Relaxed structures from a DFT study of an adlayer of CH3CH(CH3)O on Si-terminated TiSi(210) (axes b < c < a)

They can include metastable forms and reference structures, such as a clean host or a free molecule. Learned potentials proposed many of the starting structures, and made any amorphous part.

A slab (C3H7OSi32Ti32), relaxed in rev-vdW-DF2 with the first 36 atoms held:
75
Lattice="10.9641 0 0 -4.5495 8.8918 0 0 0 27.5" pbc="T T F"
Si -0.157 1.901 6
Si 4.657 3.206 6
Si -2.432 6.347 6
Si 2.382 7.652 6
Ti 2.087 3.151 6.142
Ti 6.984 4.295 6.142
Ti -0.188 7.597 6.142
Ti 4.709 8.741 6.142
Ti 1.447 0.019 6.636
Ti 6.344 1.162 6.636
Ti -0.828 4.465 6.636
Ti 4.069 5.608 6.636
Si 3.774 1.107 6.778
Si 8.588 2.413 6.778
Si 1.499 5.553 6.778
Si 6.313 6.859 6.778
Si 8.401 0.67 8.426
Si 2.251 1.975 8.426
Si 6.126 5.116 8.426
Si -0.024 6.421 8.426
Ti -0.319 1.92 8.568
Ti 4.578 3.064 8.568
Ti -2.594 6.366 8.568
Ti 2.303 7.51 8.568
Ti 7.73 3.234 9.062
Ti 1.663 4.377 9.062
Ti 5.455 7.68 9.062
Ti -0.612 8.823 9.062
Si 6.182 1.181 9.204
Si -0.907 4.322 9.204
Si 3.907 5.627 9.204
Si -3.182 8.768 9.204
Si -0.155 0.744 10.852
Si 3.72 3.885 10.852
Si -2.43 5.19 10.852
Si 1.445 8.331 10.852
Ti 8.234 0.693 11.033
Ti 2.169 1.822 11.011
Ti 5.957 5.14 11.03
Ti -0.108 6.281 11.059
Ti 5.328 2.01 11.499
Ti -0.739 3.139 11.505
Ti 3.042 6.443 11.515
Ti -3.018 7.592 11.499
Si 7.631 3.134 11.618
Si 1.523 4.348 11.623
Si 5.342 7.581 11.621
Si -0.759 8.825 11.705
Ti -0.214 0.608 13.345
Ti 3.606 3.925 13.349
Ti -2.466 5.063 13.348
Ti 1.336 8.343 13.361
Si 1.311 2.711 13.472
Si 6.197 3.909 13.515
Si -0.958 7.167 13.55
Si 3.909 8.353 13.534
Ti 5.576 6.324 13.75
Ti 7.882 1.896 13.755
Ti 0.667 5.261 13.767
Si 5.299 1.825 14.146
Si -3.237 7.545 14.14
Ti 2.906 0.823 14.157
Si -0.913 3.16 14.186
Si 2.961 6.275 14.196
O 2.747 1.008 15.915
H 2.004 3.414 16.837
H 0.337 1.466 17.001
H 3.736 3.116 17.154
C 2.482 1.347 17.264
H -3.621 8.732 17.438
C 2.714 2.841 17.455
C 1.064 0.916 17.619
H 3.207 0.78 17.881
H 2.569 3.122 18.508
H 0.855 1.124 18.678

A slab (C3H7OSi32Ti32), relaxed in rev-vdW-DF2 with the first 36 atoms held:
75
Lattice="10.9641 0 0 -4.5495 8.8918 0 0 0 27.5" pbc="T T F"
Si -0.157 1.901 6
Si 4.657 3.206 6
Si -2.432 6.347 6
Si 2.382 7.652 6
Ti 2.087 3.151 6.142
Ti 6.984 4.295 6.142
Ti -0.188 7.597 6.142
Ti 4.709 8.741 6.142
Ti 1.447 0.019 6.636
Ti 6.344 1.162 6.636
Ti -0.828 4.465 6.636
Ti 4.069 5.608 6.636
Si 3.774 1.107 6.778
Si 8.588 2.413 6.778
Si 1.499 5.553 6.778
Si 6.313 6.859 6.778
Si 8.401 0.67 8.426
Si 2.251 1.975 8.426
Si 6.126 5.116 8.426
Si -0.024 6.421 8.426
Ti -0.319 1.92 8.568
Ti 4.578 3.064 8.568
Ti -2.594 6.366 8.568
Ti 2.303 7.51 8.568
Ti 7.73 3.234 9.062
Ti 1.663 4.377 9.062
Ti 5.455 7.68 9.062
Ti -0.612 8.823 9.062
Si 6.182 1.181 9.204
Si -0.907 4.322 9.204
Si 3.907 5.627 9.204
Si -3.182 8.768 9.204
Si -0.155 0.744 10.852
Si 3.72 3.885 10.852
Si -2.43 5.19 10.852
Si 1.445 8.331 10.852
Ti 8.234 0.693 11.033
Ti 2.169 1.822 11.011
Ti 5.957 5.139 11.03
Ti -0.108 6.281 11.059
Ti 5.328 2.01 11.499
Ti -0.739 3.139 11.505
Ti 3.042 6.443 11.515
Ti -3.018 7.592 11.499
Si 7.631 3.134 11.618
Si 1.523 4.348 11.623
Si 5.342 7.58 11.621
Si -0.759 8.825 11.706
Ti -0.214 0.608 13.345
Ti 3.606 3.925 13.349
Ti -2.466 5.063 13.348
Ti 1.336 8.343 13.361
Si 1.311 2.711 13.472
Si 6.197 3.908 13.515
Si -0.958 7.167 13.55
Si 3.909 8.353 13.534
Ti 5.576 6.324 13.749
Ti 7.882 1.896 13.755
Ti 0.667 5.261 13.767
Si 5.297 1.825 14.147
Si -3.237 7.544 14.139
Ti 2.905 0.822 14.158
Si -0.913 3.159 14.186
Si 2.96 6.274 14.196
O 2.74 1.002 15.916
H 1.808 3.338 16.846
H 0.297 1.269 16.996
H 3.557 3.176 17.166
C 2.445 1.314 17.265
H -3.538 8.583 17.429
C 2.56 2.821 17.463
C 1.063 0.773 17.614
H 3.209 0.802 17.882
H 2.391 3.084 18.517
H 0.835 0.961 18.673

A slab (C3H7OSi32Ti32), relaxed in rev-vdW-DF2 with the first 36 atoms held:
75
Lattice="10.9641 0 0 -4.5495 8.8918 0 0 0 27.5" pbc="T T F"
Si -0.157 1.901 6
Si 4.657 3.206 6
Si -2.432 6.347 6
Si 2.382 7.652 6
Ti 2.087 3.151 6.142
Ti 6.984 4.295 6.142
Ti -0.188 7.597 6.142
Ti 4.709 8.741 6.142
Ti 1.447 0.019 6.636
Ti 6.344 1.162 6.636
Ti -0.828 4.465 6.636
Ti 4.069 5.608 6.636
Si 3.774 1.107 6.778
Si 8.588 2.413 6.778
Si 1.499 5.553 6.778
Si 6.313 6.859 6.778
Si 8.401 0.67 8.426
Si 2.251 1.975 8.426
Si 6.126 5.116 8.426
Si -0.024 6.421 8.426
Ti -0.319 1.92 8.568
Ti 4.578 3.064 8.568
Ti -2.594 6.366 8.568
Ti 2.303 7.51 8.568
Ti 7.73 3.234 9.062
Ti 1.663 4.377 9.062
Ti 5.455 7.68 9.062
Ti -0.612 8.823 9.062
Si 6.182 1.181 9.204
Si -0.907 4.322 9.204
Si 3.907 5.627 9.204
Si -3.182 8.768 9.204
Si -0.155 0.744 10.852
Si 3.72 3.885 10.852
Si -2.43 5.19 10.852
Si 1.445 8.331 10.852
Ti 2.173 1.827 11.033
Ti 5.953 5.14 11.012
Ti -0.102 6.27 11.032
Ti 8.237 0.684 11.055
Ti 5.32 2.008 11.506
Ti -0.751 3.141 11.513
Ti 3.052 6.445 11.502
Ti -3.01 7.589 11.5
Si 7.624 3.138 11.624
Si 1.516 4.344 11.619
Si -0.753 8.801 11.617
Si 5.37 7.562 11.707
Ti 3.573 3.922 13.346
Ti -2.467 5.08 13.349
Ti 1.318 8.38 13.349
Ti -0.212 0.653 13.358
Si 1.304 2.731 13.533
Si 6.172 3.923 13.47
Si -0.962 7.186 13.516
Si 3.908 8.369 13.546
Ti 2.942 0.838 13.757
Ti 7.864 1.91 13.768
Ti 0.636 5.271 13.75
Si 2.881 6.306 14.142
Si -3.181 7.68 14.144
Si 5.235 1.861 14.186
Si -0.939 3.182 14.197
Ti 5.573 6.321 14.154
O 5.628 6.077 15.912
H 7.196 4.119 16.852
H 4.645 3.813 16.967
H 7.903 5.721 17.199
C 5.734 5.662 17.261
H 3.614 5.208 17.39
C 7.101 5.022 17.476
C 4.58 4.721 17.588
H 5.653 6.575 17.881
H 7.23 4.736 18.53
H 4.615 4.426 18.647

A slab (C3H7OSi32Ti32), relaxed in rev-vdW-DF2 with the first 36 atoms held:
75
Lattice="10.9641 0 0 -4.5495 8.8918 0 0 0 27.5" pbc="T T F"
Si -0.157 1.901 6
Si 4.657 3.206 6
Si -2.432 6.347 6
Si 2.382 7.652 6
Ti 2.087 3.151 6.142
Ti 6.984 4.295 6.142
Ti -0.188 7.597 6.142
Ti 4.709 8.741 6.142
Ti 1.447 0.019 6.636
Ti 6.344 1.162 6.636
Ti -0.828 4.465 6.636
Ti 4.069 5.608 6.636
Si 3.774 1.107 6.778
Si 8.588 2.413 6.778
Si 1.499 5.553 6.778
Si 6.313 6.859 6.778
Si 8.401 0.67 8.426
Si 2.251 1.975 8.426
Si 6.126 5.116 8.426
Si -0.024 6.421 8.426
Ti -0.319 1.92 8.568
Ti 4.578 3.064 8.568
Ti -2.594 6.366 8.568
Ti 2.303 7.51 8.568
Ti 7.73 3.234 9.062
Ti 1.663 4.377 9.062
Ti 5.455 7.68 9.062
Ti -0.612 8.823 9.062
Si 6.182 1.181 9.204
Si -0.907 4.322 9.204
Si 3.907 5.627 9.204
Si -3.182 8.768 9.204
Si -0.155 0.744 10.852
Si 3.72 3.885 10.852
Si -2.43 5.19 10.852
Si 1.445 8.331 10.852
Ti 8.228 0.694 11.012
Ti 2.173 1.824 11.032
Ti -0.102 6.273 11.033
Ti 5.962 5.129 11.055
Ti 5.327 1.999 11.502
Ti -0.736 3.143 11.499
Ti 3.045 6.454 11.506
Ti -3.026 7.587 11.513
Si 1.522 4.355 11.617
Si 5.35 7.583 11.624
Si -0.758 8.79 11.619
Si 7.645 3.116 11.707
Ti -0.192 0.634 13.349
Ti 3.594 3.934 13.349
Ti 1.299 8.368 13.346
Ti -2.487 5.099 13.358
Si 1.314 2.74 13.516
Si 6.183 3.923 13.546
Si -0.971 7.177 13.533
Si 3.898 8.369 13.47
Ti 2.912 0.825 13.751
Ti 0.667 5.284 13.756
Ti 5.59 6.356 13.768
Si 5.157 1.859 14.143
Si -0.906 3.235 14.143
Ti 7.849 1.874 14.154
Si 2.961 6.307 14.185
Si -3.213 7.628 14.197
O 7.91 1.629 15.911
H 4.983 8.601 16.835
H 2.44 8.23 16.963
H 10.2 1.327 17.188
C 8.033 1.212 17.259
H 5.927 0.705 17.395
C 9.417 0.606 17.464
C 6.904 0.241 17.588
H 7.933 2.121 17.883
H 9.558 0.319 18.517
H 2.402 8.836 18.645

A slab (C3H7OSi32Ti32), relaxed in rev-vdW-DF2 with the first 36 atoms held:
75
Lattice="10.9641 0 0 -4.5495 8.8918 0 0 0 27.5" pbc="T T F"
Si -0.157 1.901 6
Si 4.657 3.206 6
Si -2.432 6.347 6
Si 2.382 7.652 6
Ti 2.087 3.151 6.142
Ti 6.984 4.295 6.142
Ti -0.188 7.597 6.142
Ti 4.709 8.741 6.142
Ti 1.447 0.019 6.636
Ti 6.344 1.162 6.636
Ti -0.828 4.465 6.636
Ti 4.069 5.608 6.636
Si 3.774 1.107 6.778
Si 8.588 2.413 6.778
Si 1.499 5.553 6.778
Si 6.313 6.859 6.778
Si 8.401 0.67 8.426
Si 2.251 1.975 8.426
Si 6.126 5.116 8.426
Si -0.024 6.421 8.426
Ti -0.319 1.92 8.568
Ti 4.578 3.064 8.568
Ti -2.594 6.366 8.568
Ti 2.303 7.51 8.568
Ti 7.73 3.234 9.062
Ti 1.663 4.377 9.062
Ti 5.455 7.68 9.062
Ti -0.612 8.823 9.062
Si 6.182 1.181 9.204
Si -0.907 4.322 9.204
Si 3.907 5.627 9.204
Si -3.182 8.768 9.204
Si -0.155 0.744 10.852
Si 3.72 3.885 10.852
Si -2.43 5.19 10.852
Si 1.445 8.331 10.852
Ti 8.232 0.694 11.03
Ti 5.959 5.139 11.033
Ti -0.106 6.268 11.012
Ti 2.167 1.835 11.059
Ti 5.317 1.997 11.515
Ti -0.743 3.146 11.5
Ti 3.053 6.456 11.499
Ti -3.014 7.585 11.504
Si 7.617 3.135 11.621
Si 5.356 7.58 11.617
Si -0.752 8.793 11.624
Si 1.516 4.379 11.706
Ti -0.193 0.617 13.347
Ti -2.49 5.054 13.345
Ti 1.331 8.371 13.35
Ti 3.611 3.896 13.36
Si 1.316 2.721 13.549
Si 6.183 3.907 13.534
Si -0.963 7.157 13.473
Si 3.922 8.354 13.515
Ti 7.851 1.878 13.749
Ti 2.942 0.815 13.768
Ti 5.607 6.342 13.755
Si -0.963 3.099 14.14
Si 3.023 6.27 14.145
Si 5.235 1.828 14.197
Ti 0.631 5.267 14.158
Si -3.189 7.607 14.184
O 0.472 5.446 15.917
H -1.891 6.213 16.935
H 0.048 7.905 16.884
H -1.553 4.506 17.333
C 0.204 5.78 17.266
H 1.702 7.352 17.267
C 0.639 7.22 17.514
C -1.274 5.546 17.557
H 0.815 5.098 17.889
H -1.493 5.75 18.616
H 0.485 7.492 18.569

A slab (C6H14O2Si32Ti32), relaxed in rev-vdW-DF2 with the first 36 atoms held:
86
Lattice="10.9641 0 0 -4.5495 8.8918 0 0 0 27.5" pbc="T T F"
Si -0.157 1.901 6
Si 4.657 3.206 6
Si -2.432 6.347 6
Si 2.382 7.652 6
Ti 2.087 3.151 6.142
Ti 6.984 4.295 6.142
Ti -0.188 7.597 6.142
Ti 4.709 8.741 6.142
Ti 1.447 0.019 6.636
Ti 6.344 1.162 6.636
Ti -0.828 4.465 6.636
Ti 4.069 5.608 6.636
Si 3.774 1.107 6.778
Si 8.588 2.413 6.778
Si 1.499 5.553 6.778
Si 6.313 6.859 6.778
Si 8.401 0.67 8.426
Si 2.251 1.975 8.426
Si 6.126 5.116 8.426
Si -0.024 6.421 8.426
Ti -0.319 1.92 8.568
Ti 4.578 3.064 8.568
Ti -2.594 6.366 8.568
Ti 2.303 7.51 8.568
Ti 7.73 3.234 9.062
Ti 1.663 4.377 9.062
Ti 5.455 7.68 9.062
Ti -0.612 8.823 9.062
Si 6.182 1.181 9.204
Si -0.907 4.322 9.204
Si 3.907 5.627 9.204
Si -3.182 8.768 9.204
Si -0.155 0.744 10.852
Si 3.72 3.885 10.852
Si -2.43 5.19 10.852
Si 1.445 8.331 10.852
Ti 8.238 0.676 11.027
Ti 2.171 1.833 11.025
Ti 5.963 5.122 11.027
Ti -0.103 6.278 11.025
Ti 5.33 2.009 11.5
Ti -0.734 3.144 11.501
Ti 3.055 6.455 11.5
Ti -3.009 7.59 11.501
Si 1.518 4.359 11.607
Si -0.757 8.805 11.607
Si 7.653 3.112 11.702
Si 5.379 7.558 11.702
Ti 3.574 3.944 13.341
Ti 1.299 8.39 13.341
Ti -0.196 0.658 13.356
Ti -2.47 5.104 13.356
Si 1.312 2.748 13.519
Si 6.174 3.934 13.486
Si -0.962 7.194 13.519
Si 3.899 8.38 13.485
Ti 2.917 0.839 13.738
Ti 0.643 5.285 13.737
Si 5.154 1.887 14.144
Si -0.906 3.236 14.146
Si 2.879 6.333 14.143
Si -3.18 7.682 14.146
Ti 7.845 1.895 14.16
Ti 5.571 6.341 14.16
O 7.922 1.662 15.925
O 5.648 6.11 15.925
H 7.558 4.4 16.718
H 5.295 8.858 16.717
H 5.104 3.666 16.904
H 2.848 8.1 16.895
H -0.689 1.649 17.134
H -2.96 6.081 17.129
C 8.151 1.208 17.246
C 5.877 5.659 17.247
H 6.15 0.38 17.401
C 9.616 0.808 17.391
H 3.868 4.85 17.411
C 7.338 5.246 17.39
C 7.192 0.065 17.558
C 4.908 4.525 17.565
H 7.936 2.063 17.919
H 5.671 6.518 17.917
H 9.828 0.499 18.426
H 7.55 4.939 18.426
H 5.026 4.202 18.61
H 2.76 8.632 18.602

A slab (C6H14O2Si32Ti32), relaxed in rev-vdW-DF2 with the first 36 atoms held:
86
Lattice="10.9641 0 0 -4.5495 8.8918 0 0 0 27.5" pbc="T T F"
Si -0.157 1.901 6
Si 4.657 3.206 6
Si -2.432 6.347 6
Si 2.382 7.652 6
Ti 2.087 3.151 6.142
Ti 6.984 4.295 6.142
Ti -0.188 7.597 6.142
Ti 4.709 8.741 6.142
Ti 1.447 0.019 6.636
Ti 6.344 1.162 6.636
Ti -0.828 4.465 6.636
Ti 4.069 5.608 6.636
Si 3.774 1.107 6.778
Si 8.588 2.413 6.778
Si 1.499 5.553 6.778
Si 6.313 6.859 6.778
Si 8.401 0.67 8.426
Si 2.251 1.975 8.426
Si 6.126 5.116 8.426
Si -0.024 6.421 8.426
Ti -0.319 1.92 8.568
Ti 4.578 3.064 8.568
Ti -2.594 6.366 8.568
Ti 2.303 7.51 8.568
Ti 7.73 3.234 9.062
Ti 1.663 4.377 9.062
Ti 5.455 7.68 9.062
Ti -0.612 8.823 9.062
Si 6.182 1.181 9.204
Si -0.907 4.322 9.204
Si 3.907 5.627 9.204
Si -3.182 8.768 9.204
Si -0.155 0.744 10.852
Si 3.72 3.885 10.852
Si -2.43 5.19 10.852
Si 1.445 8.331 10.852
Ti 8.238 0.677 11.027
Ti 2.171 1.833 11.025
Ti 5.963 5.122 11.027
Ti -0.104 6.279 11.025
Ti 5.33 2.01 11.501
Ti -0.734 3.144 11.502
Ti 3.055 6.455 11.499
Ti -3.009 7.59 11.502
Si 1.518 4.359 11.607
Si -0.757 8.805 11.607
Si 7.653 3.112 11.703
Si 5.379 7.558 11.701
Ti 3.574 3.944 13.341
Ti 1.299 8.39 13.341
Ti -0.196 0.658 13.356
Ti -2.47 5.104 13.356
Si 1.312 2.748 13.519
Si 6.174 3.935 13.487
Si -0.963 7.195 13.518
Si 3.898 8.38 13.484
Ti 2.917 0.839 13.738
Ti 0.642 5.284 13.737
Si 5.153 1.888 14.145
Si -0.906 3.235 14.146
Si 2.878 6.332 14.141
Si -3.18 7.681 14.147
Ti 7.845 1.894 14.161
Ti 5.569 6.343 14.159
O 7.918 1.655 15.926
O 5.636 6.121 15.926
H 9.877 0.013 16.74
H 7.47 4.344 16.745
H 4.984 3.71 16.915
H 2.908 8.063 16.862
H -2.985 6.009 17.148
C 8.132 1.193 17.246
H -0.721 1.704 17.185
H 6.157 0.295 17.343
C 5.836 5.672 17.253
C 9.606 0.839 17.418
H 3.795 4.947 17.408
C 7.279 5.202 17.41
C 7.205 0.015 17.524
C 4.82 4.58 17.57
H 7.875 2.032 17.923
H 5.659 6.543 17.915
H 7.471 4.895 18.449
H 9.806 0.524 18.454
H 4.918 4.258 18.618
H 2.758 8.578 18.57

A slab (C6H14O2Si32Ti32), relaxed in rev-vdW-DF2 with the first 36 atoms held:
86
Lattice="10.9641 0 0 -4.5495 8.8918 0 0 0 27.5" pbc="T T F"
Si -0.157 1.901 6
Si 4.657 3.206 6
Si -2.432 6.347 6
Si 2.382 7.652 6
Ti 2.087 3.151 6.142
Ti 6.984 4.295 6.142
Ti -0.188 7.597 6.142
Ti 4.709 8.741 6.142
Ti 1.447 0.019 6.636
Ti 6.344 1.162 6.636
Ti -0.828 4.465 6.636
Ti 4.069 5.608 6.636
Si 3.774 1.107 6.778
Si 8.588 2.413 6.778
Si 1.499 5.553 6.778
Si 6.313 6.859 6.778
Si 8.401 0.67 8.426
Si 2.251 1.975 8.426
Si 6.126 5.116 8.426
Si -0.024 6.421 8.426
Ti -0.319 1.92 8.568
Ti 4.578 3.064 8.568
Ti -2.594 6.366 8.568
Ti 2.303 7.51 8.568
Ti 7.73 3.234 9.062
Ti 1.663 4.377 9.062
Ti 5.455 7.68 9.062
Ti -0.612 8.823 9.062
Si 6.182 1.181 9.204
Si -0.907 4.322 9.204
Si 3.907 5.627 9.204
Si -3.182 8.768 9.204
Si -0.155 0.744 10.852
Si 3.72 3.885 10.852
Si -2.43 5.19 10.852
Si 1.445 8.331 10.852
Ti 8.238 0.676 11.027
Ti 2.171 1.832 11.025
Ti 5.963 5.122 11.027
Ti -0.104 6.278 11.025
Ti 5.33 2.009 11.5
Ti -0.734 3.144 11.501
Ti 3.055 6.455 11.501
Ti -3.009 7.59 11.501
Si 1.518 4.359 11.607
Si -0.757 8.804 11.607
Si 7.654 3.112 11.701
Si 5.379 7.558 11.703
Ti 3.574 3.944 13.341
Ti 1.3 8.389 13.341
Ti -0.196 0.658 13.356
Ti -2.471 5.104 13.356
Si 1.312 2.748 13.518
Si 6.173 3.933 13.484
Si -0.963 7.194 13.519
Si 3.9 8.38 13.487
Ti 2.917 0.838 13.737
Ti 0.643 5.285 13.738
Si 5.153 1.885 14.142
Si -0.906 3.235 14.146
Si 2.879 6.332 14.145
Si -3.181 7.681 14.145
Ti 7.845 1.896 14.159
Ti 5.571 6.339 14.162
O 7.916 1.669 15.926
O 5.651 6.099 15.927
H 7.64 4.47 16.704
H 5.269 8.851 16.737
H 5.231 3.608 16.866
H 2.816 8.116 16.901
H -0.702 1.641 17.15
H -2.963 6.165 17.143
C 8.133 1.219 17.25
C 5.895 5.635 17.242
H 6.123 0.407 17.391
C 9.593 0.806 17.406
H 3.93 4.719 17.374
C 7.375 5.293 17.387
C 4.984 4.448 17.534
C 7.162 0.084 17.558
H 7.92 2.077 17.918
H 5.643 6.47 17.926
H 9.795 0.5 18.444
H 7.597 4.98 18.419
H 5.109 4.117 18.577
H 2.718 8.655 18.605

A slab (C6H14O2Si32Ti32), relaxed in rev-vdW-DF2 with the first 36 atoms held:
86
Lattice="10.9641 0 0 -4.5495 8.8918 0 0 0 27.5" pbc="T T F"
Si -0.157 1.901 6
Si 4.657 3.206 6
Si -2.432 6.347 6
Si 2.382 7.652 6
Ti 2.087 3.151 6.142
Ti 6.984 4.295 6.142
Ti -0.188 7.597 6.142
Ti 4.709 8.741 6.142
Ti 1.447 0.019 6.636
Ti 6.344 1.162 6.636
Ti -0.828 4.465 6.636
Ti 4.069 5.608 6.636
Si 3.774 1.107 6.778
Si 8.588 2.413 6.778
Si 1.499 5.553 6.778
Si 6.313 6.859 6.778
Si 8.401 0.67 8.426
Si 2.251 1.975 8.426
Si 6.126 5.116 8.426
Si -0.024 6.421 8.426
Ti -0.319 1.92 8.568
Ti 4.578 3.064 8.568
Ti -2.594 6.366 8.568
Ti 2.303 7.51 8.568
Ti 7.73 3.234 9.062
Ti 1.663 4.377 9.062
Ti 5.455 7.68 9.062
Ti -0.612 8.823 9.062
Si 6.182 1.181 9.204
Si -0.907 4.322 9.204
Si 3.907 5.627 9.204
Si -3.182 8.768 9.204
Si -0.155 0.744 10.852
Si 3.72 3.885 10.852
Si -2.43 5.19 10.852
Si 1.445 8.331 10.852
Ti 8.238 0.677 11.027
Ti 2.171 1.833 11.024
Ti 5.963 5.123 11.027
Ti -0.104 6.279 11.025
Ti 5.33 2.01 11.5
Ti -0.734 3.144 11.502
Ti 3.055 6.456 11.5
Ti -3.009 7.59 11.502
Si 1.517 4.359 11.607
Si -0.757 8.805 11.607
Si 7.653 3.113 11.701
Si 5.378 7.559 11.702
Ti 3.573 3.945 13.341
Ti 1.299 8.391 13.341
Ti -0.196 0.659 13.356
Ti -2.47 5.104 13.356
Si 1.311 2.749 13.518
Si 6.173 3.935 13.485
Si -0.963 7.195 13.518
Si 3.899 8.382 13.487
Ti 2.916 0.839 13.737
Ti 0.642 5.285 13.738
Si 5.152 1.888 14.142
Si -0.906 3.235 14.147
Si 2.878 6.334 14.143
Si -3.181 7.682 14.146
Ti 7.843 1.897 14.16
Ti 5.569 6.341 14.161
O 7.908 1.673 15.927
O 5.643 6.108 15.926
H 7.541 4.388 16.727
H 5.229 8.828 16.743
H 5.081 3.661 16.89
H 2.757 8.13 16.892
H -0.721 1.61 17.161
C 5.859 5.65 17.248
H -2.975 6.066 17.151
C 8.109 1.218 17.252
H 6.086 0.441 17.389
C 9.563 0.784 17.414
H 3.846 4.847 17.393
C 7.318 5.231 17.401
C 7.118 0.099 17.554
C 4.883 4.519 17.553
H 7.907 2.079 17.92
H 5.65 6.506 17.92
H 7.518 4.917 18.437
H 9.757 0.473 18.452
H 4.993 4.189 18.598
H 2.669 8.662 18.599

A slab (C9H21O3Si32Ti32), relaxed in rev-vdW-DF2 with the first 36 atoms held:
97
Lattice="10.9641 0 0 -4.5495 8.8918 0 0 0 27.5" pbc="T T F"
Si -0.157 1.901 6
Si 4.657 3.206 6
Si -2.432 6.347 6
Si 2.382 7.652 6
Ti 2.087 3.151 6.142
Ti 6.984 4.295 6.142
Ti -0.188 7.597 6.142
Ti 4.709 8.741 6.142
Ti 1.447 0.019 6.636
Ti 6.344 1.162 6.636
Ti -0.828 4.465 6.636
Ti 4.069 5.608 6.636
Si 3.774 1.107 6.778
Si 8.588 2.413 6.778
Si 1.499 5.553 6.778
Si 6.313 6.859 6.778
Si 8.401 0.67 8.426
Si 2.251 1.975 8.426
Si 6.126 5.116 8.426
Si -0.024 6.421 8.426
Ti -0.319 1.92 8.568
Ti 4.578 3.064 8.568
Ti -2.594 6.366 8.568
Ti 2.303 7.51 8.568
Ti 7.73 3.234 9.062
Ti 1.663 4.377 9.062
Ti 5.455 7.68 9.062
Ti -0.612 8.823 9.062
Si 6.182 1.181 9.204
Si -0.907 4.322 9.204
Si 3.907 5.627 9.204
Si -3.182 8.768 9.204
Si -0.155 0.744 10.852
Si 3.72 3.885 10.852
Si -2.43 5.19 10.852
Si 1.445 8.331 10.852
Ti 8.248 0.669 11.041
Ti 2.155 1.851 11.026
Ti 5.96 5.125 11.003
Ti -0.117 6.296 11.021
Ti 5.331 2.021 11.499
Ti -0.733 3.147 11.503
Ti 3.074 6.464 11.476
Ti -2.982 7.595 11.47
Si 7.637 3.122 11.608
Si 1.514 4.399 11.699
Si 5.391 7.547 11.699
Si -0.754 8.852 11.698
Ti -0.198 0.62 13.345
Ti -2.454 5.048 13.337
Ti 3.603 3.918 13.353
Ti 1.35 8.374 13.351
Si 1.31 2.722 13.492
Si 6.193 3.908 13.464
Si -0.95 7.173 13.478
Si 3.93 8.352 13.537
Ti 7.85 1.878 13.745
Si -0.954 3.073 14.146
Si 2.907 6.297 14.072
Si -3.204 7.55 14.065
Ti 2.894 0.82 14.164
Si 5.274 1.851 14.153
Ti 0.588 5.246 14.182
Ti 5.547 6.279 14.174
O 2.682 0.964 15.933
O 5.565 6.074 15.947
O 0.41 5.408 15.952
H -2.12 5.798 16.723
H 0.857 2.749 16.814
H -0.459 7.803 16.76
H 0.257 0.274 16.906
H 4.854 3.672 16.904
H 6.595 3.951 17.149
H 2.515 3.278 17.19
H 3.213 5.681 17.163
C 2.22 1.126 17.26
H -1.553 4.201 17.278
C -0.021 5.742 17.257
C 5.374 5.739 17.306
H 1.213 7.526 17.311
C -1.464 5.285 17.446
H -3.055 7.972 17.368
C 1.73 2.556 17.456
C 5.591 4.242 17.493
C 0.163 7.24 17.471
C 1.131 0.1 17.555
H 3.875 7.282 17.585
C 3.989 6.2 17.748
H 3.088 0.942 17.924
H 6.142 6.291 17.885
H 0.631 5.189 17.962
H 1.442 2.717 18.507
H -1.811 5.515 18.465
H -0.125 7.519 18.497
H 0.811 0.176 18.606
H 5.486 3.966 18.553
H 3.833 5.985 18.816

A slab (C9H21O3Si32Ti32), relaxed in rev-vdW-DF2 with the first 36 atoms held:
97
Lattice="10.9641 0 0 -4.5495 8.8918 0 0 0 27.5" pbc="T T F"
Si -0.157 1.901 6
Si 4.657 3.206 6
Si -2.432 6.347 6
Si 2.382 7.652 6
Ti 2.087 3.151 6.142
Ti 6.984 4.295 6.142
Ti -0.188 7.597 6.142
Ti 4.709 8.741 6.142
Ti 1.447 0.019 6.636
Ti 6.344 1.162 6.636
Ti -0.828 4.465 6.636
Ti 4.069 5.608 6.636
Si 3.774 1.107 6.778
Si 8.588 2.413 6.778
Si 1.499 5.553 6.778
Si 6.313 6.859 6.778
Si 8.401 0.67 8.426
Si 2.251 1.975 8.426
Si 6.126 5.116 8.426
Si -0.024 6.421 8.426
Ti -0.319 1.92 8.568
Ti 4.578 3.064 8.568
Ti -2.594 6.366 8.568
Ti 2.303 7.51 8.568
Ti 7.73 3.234 9.062
Ti 1.663 4.377 9.062
Ti 5.455 7.68 9.062
Ti -0.612 8.823 9.062
Si 6.182 1.181 9.204
Si -0.907 4.322 9.204
Si 3.907 5.627 9.204
Si -3.182 8.768 9.204
Si -0.155 0.744 10.852
Si 3.72 3.885 10.852
Si -2.43 5.19 10.852
Si 1.445 8.331 10.852
Ti 8.235 0.68 11.002
Ti 2.158 1.85 11.022
Ti 5.973 5.117 11.04
Ti -0.119 6.296 11.026
Ti 5.347 2.018 11.475
Ti -0.71 3.147 11.476
Ti 3.056 6.468 11.499
Ti -3.006 7.592 11.502
Si 5.364 7.569 11.608
Si 7.663 3.102 11.695
Si 1.52 4.405 11.697
Si -0.76 8.843 11.701
Ti -0.175 0.604 13.338
Ti -2.472 5.064 13.344
Ti 3.626 3.929 13.351
Ti 1.331 8.364 13.352
Si 1.328 2.727 13.479
Si 6.203 3.907 13.531
Si -0.961 7.164 13.496
Si 3.923 8.359 13.467
Ti 5.581 6.325 13.743
Si 5.18 1.85 14.069
Si -0.92 3.113 14.08
Si 3.012 6.3 14.146
Si -3.225 7.518 14.144
Ti 2.863 0.798 14.184
Ti 7.826 1.845 14.159
Ti 0.639 5.271 14.165
O 7.819 1.72 15.938
O 0.515 5.453 15.939
O 2.68 0.95 15.955
H 0.13 1.202 16.739
H 1.658 3.283 16.774
H -0.715 7.668 16.833
H -1.726 6.227 17.101
H 1.846 7.479 17.081
C 2.232 1.255 17.261
C 7.73 1.828 17.341
H 5.771 2.743 17.341
H 3.353 3.111 17.3
C 0.408 5.873 17.284
H -3.766 8.525 17.279
H 5.734 0.962 17.372
H -1.443 3.053 17.437
H 7.996 3.974 17.372
C -0.824 6.757 17.44
C 0.817 0.719 17.454
C 2.326 2.761 17.476
H 2.564 5.921 17.561
C 1.694 6.58 17.699
H 8.221 0.929 17.767
C 6.261 1.848 17.755
C 8.481 3.078 17.792
H 0.281 4.959 17.898
H 2.916 0.741 17.966
H 0.464 0.924 18.477
H 2.037 3.021 18.507
H -0.957 7.043 18.495
H 1.642 6.882 18.756
H 6.17 1.869 18.852
H 8.48 3.155 18.89
